Relaxed surfaces of La2VTiO6 (P21/c)

Miller indices refer to the conventional cell with roughly a = 5.6 Å, b = 5.6 Å, c = 9.7 Å, beta = 125.2°. A slab's termination, or an adsorbate's site, needn't be the most stable one. Unless it was free, the lattice is the bulk crystal's, which may come from another functional.

A (010) slab (8 La, 24 O, 4 Ti and 4 V atoms), relaxed in r2SCAN+U:
40
Lattice="5.5773 0 0 0.0113 7.9054 0 0 0 26.5571" pbc="T T F"
O 1.926 0.114 8.097
O 1.731 3.844 8.152
O 5.18 2.089 8.852
La 2.669 5.993 8.89
V 0.118 0.061 9.044
O 0.287 5.869 9.146
La 2.797 1.936 9.171
Ti 0.171 3.858 9.164
O 3.998 4.254 10.1
O 3.919 7.63 10.266
O 1.058 3.608 10.747
O 1.121 0.296 10.806
La 5.461 5.954 11.607
O 3.178 1.91 11.755
V 2.79 3.934 11.832
Ti 2.761 0.027 11.857
O 2.355 5.985 11.884
La 5.556 1.935 12.173
O 4.348 7.596 13.008
O 4.452 4.259 13.067
O 1.657 0.307 13.49
O 1.554 3.643 13.549
La 2.773 5.887 14.383
O 5.138 2.032 14.674
Ti 5.555 3.979 14.7
V 5.584 7.887 14.725
O 0.395 5.863 14.803
La 2.667 2.001 14.949
O 3.915 4.249 15.751
O 3.852 7.56 15.81
O 1.125 3.678 16.291
O 1.203 0.301 16.458
O 3.07 1.916 17.411
La 0.014 5.889 17.385
Ti 2.965 7.811 17.393
V 2.912 4.014 17.513
La 5.451 2.041 17.666
O 2.397 6.041 17.706
O 4.525 7.797 18.405
O 4.72 4.067 18.46

A (111) slab (16 La, 48 O, 8 Ti and 8 V atoms), relaxed in r2SCAN+U:
80
Lattice="7.9296 0 0 -0.076 11.2024 0 0 0 26.4568" pbc="T T F"
O 7.856 7.544 8.032
O 0.087 1.927 8.091
O 3.838 3.801 8.118
O 3.85 9.392 8.146
O 5.852 11.161 8.768
V 0.017 0.132 9.035
V 0.04 5.744 9.023
La 1.863 8.413 8.993
La 5.991 8.404 8.959
La 2.034 2.594 9.136
La 6.112 2.751 9.068
Ti 3.972 5.319 9.115
O 5.919 5.274 9.051
O 2.15 5.975 9.072
Ti 4.036 10.966 9.156
O 2.133 0.024 9.274
O 4.193 1.59 10.017
O 0.338 3.95 10.241
O 4.382 7.113 10.163
O 7.706 9.54 10.237
O 3.747 4.472 10.734
O 7.735 1.182 10.756
O 7.733 6.753 10.78
O 4.183 10.105 10.771
O 1.943 8.344 11.428
La 1.878 5.696 11.719
La 5.816 5.682 11.742
O 1.986 2.344 11.849
V 4.026 2.731 11.805
Ti 0.057 2.81 11.832
O 6.067 3.192 11.775
V 3.981 8.348 11.832
Ti 0.032 8.411 11.848
La 2.111 11.133 11.888
La 6.097 11.079 11.97
O 6.037 8.413 12.226
O 0.239 10.031 12.927
O 4.344 1.056 13.008
O 0.416 4.324 13.004
O 3.715 6.661 13.021
O 7.692 1.686 13.449
O 0.316 7.284 13.436
O 3.792 3.913 13.53
O 3.614 9.621 13.453
O 5.924 5.531 14.231
La 5.863 2.865 14.487
O 2.12 0.398 14.608
La 1.92 2.812 14.569
Ti 3.998 5.533 14.609
V 0.049 5.597 14.625
Ti 3.973 11.135 14.624
V 0.08 0.011 14.652
La 2.153 8.248 14.738
La 6.145 8.262 14.715
O 5.893 10.752 14.682
O 2.087 5.6 15.029
O 4.301 1.56 15.701
O 7.777 3.84 15.686
O 4.227 7.192 15.676
O 0.283 9.472 15.723
O 4.254 4.404 16.22
O 3.693 9.994 16.216
O 7.578 6.832 16.293
O 7.843 1.151 16.44
O 1.974 2.717 17.183
La 2.072 0.148 17.32
Ti -0.006 2.979 17.301
Ti 0.059 8.625 17.342
V 4.09 2.61 17.422
O 1.881 7.97 17.385
V 3.99 8.2 17.434
O 6.041 8.67 17.406
La 5.848 11.194 17.389
La 2.168 5.532 17.464
La 5.969 5.54 17.498
O 6.108 2.783 17.688
O 0.181 4.552 18.31
O 0.193 10.143 18.339
O 4.019 0.814 18.366
O 4.105 6.401 18.425

A (10-1) slab (8 La, 24 O, 4 Ti and 4 V atoms), relaxed in r2SCAN+U:
40
Lattice="5.6366 0 0 0 7.9054 0 0 0 26.4493" pbc="T T F"
O 4.766 4.074 8.102
O 4.587 7.796 8.178
O 2.868 1.91 8.775
La 5.468 2.056 8.97
V 2.953 3.945 9.046
La 0.093 5.908 9.03
Ti 2.994 0.069 9.16
O 2.654 6.03 9.251
O 1.2 0.29 10.106
O 1.149 3.694 10.277
O 3.872 0.231 10.761
O 3.957 3.66 10.796
O 5.46 5.862 11.399
La 2.518 1.987 11.781
La 2.951 5.894 11.821
V 5.62 7.886 11.821
Ti 5.602 3.953 11.856
O 0.07 2.032 12.245
O 1.561 4.284 12.954
O 1.662 7.566 13.015
O 4.48 4.271 13.434
O 4.38 7.554 13.495
O 2.888 1.9 14.205
V 2.802 3.951 14.628
La 0.132 5.944 14.627
Ti 2.783 7.884 14.593
La 5.336 1.945 14.668
O 2.642 5.976 15.05
O 1.139 0.272 15.653
O 1.054 3.701 15.688
O 3.967 0.239 16.172
O 4.019 3.643 16.343
O 5.472 5.808 17.199
Ti 0.176 3.864 17.289
La 2.911 5.93 17.419
V 0.135 7.893 17.403
La 2.65 1.877 17.478
O 0.05 2.023 17.674
O 1.769 4.042 18.271
O 1.948 7.765 18.347
